Relaxed structures: Pnma GeSe(001) on Fd-3m La2Hf2O7(110)

2 cells of GeSe(001) on 1 of La2Hf2O7(110), with [010] along [1-10]; the film is strained by +0.3% and −1.5% in the plane and +0.7% along its normal. The learned potential PET-MAD placed the film on the substrate, for up to three pairs of terminations. DFT then relaxed up to 6 Å on each side of the interface, with the rest of the substrate held and the rest of the film rigid, and the same atoms of each slab alone.

The interface (40 Ge, 20 Hf, 20 La, 70 O and 40 Se atoms), relaxed in r2SCAN+rVV10:
190
Lattice="7.5917 0 0 0 10.7363 0 0 0 57.6" pbc="T T F"
O 1.687 8.109 6.765
O 5.905 8.106 6.769
La 3.79 9.571 6.974
Hf 7.59 9.229 7.108
O 1.476 0.012 7.326
O 6.118 0.011 7.324
O 3.797 0.723 8.603
La 1.924 6.697 8.736
La 5.668 6.697 8.735
O 3.796 5.185 8.845
O 3.793 8.301 8.792
Hf 1.805 1.203 8.926
Hf 5.788 1.2 8.926
O 0 2.124 8.856
O 0.001 5.505 8.873
O 0.002 8.545 8.92
O 2.256 2.701 10.291
O 5.335 2.703 10.288
O 1.581 10.7 10.428
O 6.01 10.699 10.43
La 7.59 4.045 10.591
Hf 3.795 4.097 10.617
Hf 0 9.323 10.818
La 3.795 9.255 10.832
O 2.236 5.364 11.114
O 5.355 5.362 11.116
O 1.579 8.074 11.104
O 6.014 8.072 11.102
O 3.796 0 12.637
La 1.898 1.342 12.637
La 5.694 1.342 12.637
O 0 2.684 12.637
O 3.796 3.165 12.637
O 0 5.849 12.637
Hf 1.898 6.71 12.637
Hf 5.694 6.71 12.637
O 3.796 7.572 12.637
O 0 10.256 12.637
O 2.238 5.368 14.195
O 5.354 5.368 14.195
O 1.558 8.052 14.195
O 6.034 8.052 14.195
La 0 4.026 14.535
Hf 3.796 4.026 14.535
Hf 0 9.394 14.535
La 3.796 9.394 14.535
O 1.558 0 14.875
O 6.034 0 14.875
O 2.238 2.684 14.875
O 5.354 2.684 14.875
O 3.796 0.481 16.433
Hf 1.898 1.342 16.433
Hf 5.694 1.342 16.433
O 0 2.203 16.433
O 3.796 4.887 16.433
O 0 5.368 16.433
La 1.898 6.71 16.433
La 5.694 6.71 16.433
O 3.796 8.052 16.433
O 0 8.533 16.433
O 1.558 0 17.991
O 6.034 0 17.991
O 2.238 2.684 17.991
O 5.354 2.684 17.991
La 0 4.026 18.331
Hf 3.796 4.026 18.331
Hf 0 9.394 18.331
La 3.796 9.394 18.331
O 2.238 5.368 18.671
O 5.354 5.368 18.671
O 1.558 8.052 18.671
O 6.034 8.052 18.671
O 3.794 0.009 20.233
La 1.925 1.411 20.224
La 5.665 1.411 20.222
O 0 5.879 20.18
Hf 1.885 6.668 20.215
Hf 5.707 6.667 20.215
O 3.796 7.573 20.248
O 0.003 10.259 20.247
O 0 2.709 20.261
O 3.793 3.176 20.251
O 2.227 5.337 21.742
O 5.363 5.336 21.741
O 1.544 8.039 21.779
O 6.048 8.037 21.782
La 3.796 9.255 22.049
Hf 0 9.342 22.079
La 0 3.99 22.316
Hf 3.794 4.083 22.254
O 1.633 10.698 22.447
O 5.954 10.7 22.434
O 2.231 2.693 22.535
O 5.356 2.691 22.526
Hf 1.825 1.219 23.945
Hf 5.758 1.218 23.935
O 3.797 5.183 23.97
O 0.002 5.527 23.952
La 1.936 6.705 23.999
La 5.66 6.704 23.994
O 0.007 8.563 24.014
O 7.585 2.103 24.052
O 3.798 8.324 24.134
O 3.792 0.974 24.433
O 1.484 10.595 25.399
O 6.087 10.567 25.362
Hf 7.588 9.297 25.839
La 3.798 9.677 26.11
O 5.966 7.946 26.17
O 1.66 7.981 26.174
Ge 1.908 6.529 27.346
Ge 5.761 6.506 27.361
Se 5.814 0.13 28.496
Se 2.053 0.182 28.536
Se 3.839 7.519 28.631
Se 0.051 7.253 28.892
Ge 0.08 4.615 29.556
Ge 3.88 4.195 29.716
Ge 3.929 10.195 30.052
Ge 0.127 10.266 30.075
Se 0.103 1.952 31.084
Se 3.908 1.958 31.148
Se 1.988 5.074 31.172
Se 5.769 5.073 31.176
Ge 2.011 7.646 31.583
Ge 5.759 7.647 31.586
Ge 1.951 2.251 32.824
Ge 5.85 2.254 32.831
Se 0.09 7.379 33.267
Se 3.885 7.381 33.311
Se 1.995 10.506 33.394
Se 5.791 10.506 33.394
Ge 0.098 4.875 33.875
Ge 3.894 4.875 33.875
Ge 0.097 10.243 35.099
Ge 3.893 10.243 35.099
Se 1.994 5.139 35.578
Se 5.79 5.139 35.578
Se 0.093 1.983 35.707
Se 3.889 1.983 35.707
Ge 1.989 7.612 36.173
Ge 5.784 7.612 36.173
Ge 1.991 2.246 37.406
Ge 5.786 2.246 37.406
Se 0.093 7.349 37.874
Se 3.889 7.349 37.874
Se 1.995 10.506 37.998
Se 5.791 10.506 37.998
Ge 0.098 4.875 38.48
Ge 3.894 4.875 38.48
Ge 0.097 10.243 39.704
Ge 3.893 10.243 39.704
Se 1.994 5.139 40.182
Se 5.79 5.139 40.182
Se 0.093 1.983 40.312
Se 3.889 1.983 40.312
Ge 1.989 7.612 40.778
Ge 5.784 7.612 40.778
Ge 1.991 2.246 42.01
Ge 5.786 2.246 42.01
Se 0.093 7.349 42.478
Se 3.889 7.349 42.478
Se 1.995 10.506 42.603
Se 5.791 10.506 42.603
Ge 0.098 4.875 43.084
Ge 3.894 4.875 43.084
Ge 0.097 10.243 44.308
Ge 3.893 10.243 44.308
Se 1.994 5.139 44.787
Se 5.79 5.139 44.787
Se 0.093 1.983 44.916
Se 3.889 1.983 44.916
Ge 1.989 7.607 45.453
Ge 5.785 7.607 45.453
Ge 1.99 2.312 46.597
Ge 5.786 2.312 46.597
Se 0.092 7.328 47.14
Se 3.888 7.328 47.14
Se 1.996 10.537 47.243
Se 5.791 10.537 47.243
Ge 0.091 4.853 47.806
Ge 3.887 4.853 47.806
Ge 0.096 10.217 48.904
Ge 3.892 10.217 48.904
Se 0.097 2.034 49.42
Se 3.893 2.034 49.42
Se 1.989 5.263 49.473
Se 5.785 5.263 49.473
Ge 1.994 3.052 50.772
Ge 5.79 3.052 50.772

The strained slab of Pnma GeSe(001) alone (40 Ge and 40 Se atoms), relaxed in r2SCAN+rVV10:
80
Lattice="7.5917 0 0 0 10.7363 0 0 0 38.4" pbc="T T F"
Ge 1.999 8.396 7.562
Ge 5.795 8.395 7.562
Se 1.997 10.618 8.833
Se 5.793 10.617 8.833
Se 0.101 7.411 8.949
Se 3.897 7.411 8.949
Ge 0.102 4.834 9.405
Ge 3.898 4.834 9.405
Ge 0.1 10.205 10.525
Ge 3.895 10.205 10.526
Se 0.1 1.954 11.131
Se 3.895 1.954 11.131
Se 2 5.134 11.084
Se 5.795 5.134 11.085
Ge 1.998 7.677 11.697
Ge 5.794 7.677 11.697
Ge 1.997 2.231 12.84
Ge 5.793 2.231 12.84
Se 0.1 7.346 13.386
Se 3.896 7.346 13.385
Se 1.999 10.493 13.502
Se 5.795 10.493 13.502
Ge 0.102 4.862 13.984
Ge 3.898 4.862 13.984
Ge 0.101 10.23 15.208
Ge 3.897 10.23 15.208
Se 1.998 5.126 15.686
Se 5.794 5.126 15.686
Se 0.097 1.97 15.816
Se 3.893 1.97 15.816
Ge 1.993 7.599 16.282
Ge 5.789 7.599 16.282
Ge 1.995 2.234 17.514
Ge 5.791 2.234 17.514
Se 0.097 7.336 17.983
Se 3.893 7.336 17.983
Se 1.999 10.493 18.107
Se 5.795 10.493 18.107
Ge 0.102 4.862 18.588
Ge 3.898 4.862 18.588
Ge 0.101 10.23 19.812
Ge 3.897 10.23 19.812
Se 1.998 5.126 20.291
Se 5.794 5.126 20.291
Se 0.097 1.97 20.42
Se 3.893 1.97 20.42
Ge 1.993 7.599 20.886
Ge 5.789 7.599 20.886
Ge 1.995 2.234 22.118
Ge 5.791 2.234 22.118
Se 0.097 7.336 22.587
Se 3.893 7.336 22.587
Se 1.999 10.493 22.711
Se 5.795 10.493 22.711
Ge 0.102 4.862 23.193
Ge 3.898 4.862 23.193
Ge 0.101 10.23 24.416
Ge 3.897 10.23 24.416
Se 1.998 5.126 24.895
Se 5.794 5.126 24.895
Se 0.097 1.97 25.025
Se 3.893 1.97 25.025
Ge 1.993 7.594 25.561
Ge 5.789 7.594 25.561
Ge 1.995 2.3 26.705
Ge 5.79 2.3 26.705
Se 0.096 7.315 27.248
Se 3.892 7.315 27.248
Se 2 10.525 27.352
Se 5.796 10.525 27.352
Ge 0.096 4.84 27.915
Ge 3.892 4.84 27.915
Ge 0.1 10.204 29.013
Ge 3.896 10.204 29.013
Se 0.101 2.022 29.528
Se 3.897 2.022 29.528
Se 1.993 5.25 29.581
Se 5.789 5.25 29.581
Ge 1.998 3.04 30.88
Ge 5.794 3.04 30.88
